Relaxed surfaces of Ru3Ir (P63/mmc)

Miller indices refer to the conventional cell with roughly a = 5.4 Å, c = 4.3 Å. A slab's termination, or an adsorbate's site, needn't be the most stable one. Unless it was free, the lattice is the bulk crystal's, which may come from another functional.

A (0001) slab (6 Ir and 18 Ru atoms), relaxed in r2SCAN:
24
Lattice="5.4254 0 0 -2.7127 4.6986 0 0 0 25.1315" pbc="T T F"
Ru 1.297 0.749 7.257
Ru 4.128 0.749 7.257
Ir 0 3.132 7.253
Ru 2.713 3.201 7.257
Ru 0 1.564 9.332
Ir 2.713 1.566 9.34
Ru -1.358 3.916 9.332
Ru 1.358 3.916 9.332
Ru 1.346 0.777 11.482
Ru 4.08 0.777 11.482
Ir 0 3.132 11.503
Ru 2.713 3.145 11.482
Ru 0 1.554 13.649
Ir 2.713 1.566 13.629
Ru -1.367 3.922 13.649
Ru 1.367 3.922 13.649
Ru 1.355 0.782 15.8
Ru 4.071 0.782 15.8
Ir 0 3.132 15.791
Ru 2.713 3.134 15.8
Ru 0 1.498 17.874
Ir 2.713 1.566 17.878
Ru -1.415 3.95 17.874
Ru 1.415 3.95 17.874

A (10-10) slab (6 Ir and 18 Ru atoms), relaxed in r2SCAN:
24
Lattice="4.2846 0 0 0 5.4254 0 0 0 26.9573" pbc="T T F"
Ru 3.213 1.336 7.349
Ru 3.213 4.089 7.349
Ru 1.071 0 7.99
Ir 1.071 2.713 7.977
Ir 3.213 0 9.581
Ru 3.213 2.713 9.564
Ru 1.071 1.37 10.333
Ru 1.071 4.055 10.333
Ru 3.213 1.368 11.913
Ru 3.213 4.058 11.913
Ir 1.071 0 12.674
Ru 1.071 2.713 12.685
Ru 3.213 0 14.273
Ir 3.213 2.713 14.284
Ru 1.071 1.345 15.044
Ru 1.071 4.08 15.044
Ru 3.213 1.343 16.625
Ru 3.213 4.083 16.625
Ru 1.071 0 17.393
Ir 1.071 2.713 17.376
Ir 3.213 0 18.981
Ru 3.213 2.713 18.968
Ru 1.071 1.377 19.609
Ru 1.071 4.049 19.609

A (10-11) slab (8 Ir and 24 Ru atoms), relaxed in r2SCAN:
32
Lattice="5.4254 0 0 2.7127 6.3588 0 0 0 26.5508" pbc="T T F"
Ru 4.103 4.174 7.353
Ru 6.747 4.174 7.353
Ir 2.713 6.179 8.317
Ru 5.425 6.169 8.295
Ru 5.425 2.465 8.742
Ir 2.713 2.443 8.788
Ru 4.078 4.468 9.817
Ru 6.773 4.468 9.817
Ru 1.371 0.72 10.381
Ru 4.054 0.72 10.381
Ru 2.713 2.715 11.434
Ir 5.425 2.732 11.413
Ru 5.425 5.339 11.95
Ir 2.713 5.323 11.964
Ru 1.36 1.005 13.028
Ru 4.066 1.005 13.028
Ru 4.066 3.599 13.523
Ru 6.785 3.599 13.523
Ru 2.713 5.624 14.601
Ir 5.425 5.64 14.587
Ru 2.713 1.889 15.117
Ir 5.425 1.873 15.138
Ru 4.054 3.885 16.17
Ru 6.797 3.885 16.17
Ru 1.348 0.137 16.734
Ru 4.078 0.137 16.734
Ru 5.425 2.139 17.809
Ir 2.713 2.161 17.762
Ir 5.425 4.784 18.234
Ru 2.713 4.795 18.256
Ru 1.322 0.43 19.198
Ru 4.103 0.43 19.198

A (20-21) slab (10 Ir and 30 Ru atoms), relaxed in r2SCAN:
40
Lattice="5.4254 0 0 2.7127 9.7728 0 0 0 23.0168" pbc="T T F"
Ir 2.713 0.198 7.321
Ru 5.426 0.187 7.307
Ru 4.092 5.08 7.321
Ru 6.76 5.08 7.321
Ru 1.349 2.404 7.594
Ru 4.075 2.404 7.595
Ir 2.712 7.29 7.605
Ru 5.425 7.3 7.597
Ru 5.425 3.966 9.245
Ir 2.713 3.962 9.274
Ru 4.075 8.846 9.272
Ru 6.775 8.847 9.272
Ru 2.713 1.328 9.608
Ir 5.426 1.324 9.605
Ru 4.079 6.207 9.59
Ru 6.772 6.207 9.59
Ru 1.365 2.801 11.338
Ru 4.06 2.801 11.338
Ir 2.713 7.693 11.337
Ru 5.426 7.704 11.319
Ru 1.365 0.195 11.679
Ru 4.06 0.195 11.679
Ru 2.712 5.064 11.698
Ir 5.425 5.076 11.679
Ru 2.713 1.668 13.409
Ir 5.425 1.672 13.412
Ru 4.059 6.561 13.427
Ru 6.791 6.561 13.427
Ru 1.363 3.922 13.745
Ru 4.063 3.922 13.745
Ir 5.426 8.807 13.743
Ru 2.713 8.803 13.772
Ru 1.35 0.591 15.422
Ru 4.076 0.592 15.422
Ru 2.713 5.469 15.42
Ir 5.426 5.479 15.411
Ir 2.713 2.798 15.696
Ru 5.425 2.809 15.709
Ru 4.047 7.689 15.696
Ru 6.804 7.688 15.695
